Relaxed structures: NaAg3HfTe4

In NaAg3HfTe4, every Na atom was replaced by Li or K. Each began in the structure of NaAg3HfTe4, and the atoms and the lattice relaxed within its symmetry.

NaAg3HfTe4 (P-43m), relaxed in AM05 (VASP):
{"group": "P-43m", "cell": {"a": 6.588}, "sites": [["Ag", "3c", 0, 0.5, 0.5], ["Hf", "1b", 0.5, 0.5, 0.5], ["Na", "1a", 0, 0, 0], ["Te", "4e", 0.2625, 0.2625, 0.2625]]}

NaAg3HfTe4 (P-43m), relaxed in M06-SX (VASP):
{"group": "P-43m", "cell": {"a": 6.647}, "sites": [["Ag", "3c", 0, 0.5, 0.5], ["Hf", "1b", 0.5, 0.5, 0.5], ["Na", "1a", 0, 0, 0], ["Te", "4e", 0.2628, 0.2628, 0.2628]]}

NaAg3HfTe4 (P-43m), relaxed in LDA (SIESTA):
{"group": "P-43m", "cell": {"a": 6.48}, "sites": [["Ag", "3c", 0, 0.5, 0.5], ["Hf", "1b", 0.5, 0.5, 0.5], ["Na", "1a", 0, 0, 0], ["Te", "4e", 0.2592, 0.2592, 0.2592]]}

LiAg3HfTe4 (P-43m), relaxed in r2SCAN (GPAW):
{"group": "P-43m", "cell": {"a": 6.492}, "sites": [["Ag", "3c", 0, 0.5, 0.5], ["Hf", "1b", 0.5, 0.5, 0.5], ["Li", "1a", 0, 0, 0], ["Te", "4e", 0.2547, 0.2547, 0.2547]]}

LiAg3HfTe4 (P-43m), relaxed in HSE06 (VASP):
{"group": "P-43m", "cell": {"a": 6.519}, "sites": [["Ag", "3c", 0, 0.5, 0.5], ["Hf", "1b", 0.5, 0.5, 0.5], ["Li", "1a", 0, 0, 0], ["Te", "4e", 0.2564, 0.2564, 0.2564]]}

KAg3HfTe4 (P-43m), relaxed in AM05 (VASP):
{"group": "P-43m", "cell": {"a": 6.777}, "sites": [["Ag", "3c", 0, 0.5, 0.5], ["Hf", "1b", 0.5, 0.5, 0.5], ["K", "1a", 0, 0, 0], ["Te", "4e", 0.2711, 0.2711, 0.2711]]}

KAg3HfTe4 (P-43m), relaxed in r2SCAN (GPAW):
{"group": "P-43m", "cell": {"a": 6.834}, "sites": [["Ag", "3c", 0, 0.5, 0.5], ["Hf", "1b", 0.5, 0.5, 0.5], ["K", "1a", 0, 0, 0], ["Te", "4e", 0.2715, 0.2715, 0.2715]]}

KAg3HfTe4 (P-43m), relaxed in HSE06 (VASP):
{"group": "P-43m", "cell": {"a": 6.878}, "sites": [["Ag", "3c", 0, 0.5, 0.5], ["Hf", "1b", 0.5, 0.5, 0.5], ["K", "1a", 0, 0, 0], ["Te", "4e", 0.2732, 0.2732, 0.2732]]}

KAg3HfTe4 (P-43m), relaxed in M06-SX (VASP):
{"group": "P-43m", "cell": {"a": 6.838}, "sites": [["Ag", "3c", 0, 0.5, 0.5], ["Hf", "1b", 0.5, 0.5, 0.5], ["K", "1a", 0, 0, 0], ["Te", "4e", 0.2717, 0.2717, 0.2717]]}

KAg3HfTe4 (P-43m), relaxed in LDA (SIESTA):
{"group": "P-43m", "cell": {"a": 6.656}, "sites": [["Ag", "3c", 0, 0.5, 0.5], ["Hf", "1b", 0.5, 0.5, 0.5], ["K", "1a", 0, 0, 0], ["Te", "4e", 0.2681, 0.2681, 0.2681]]}
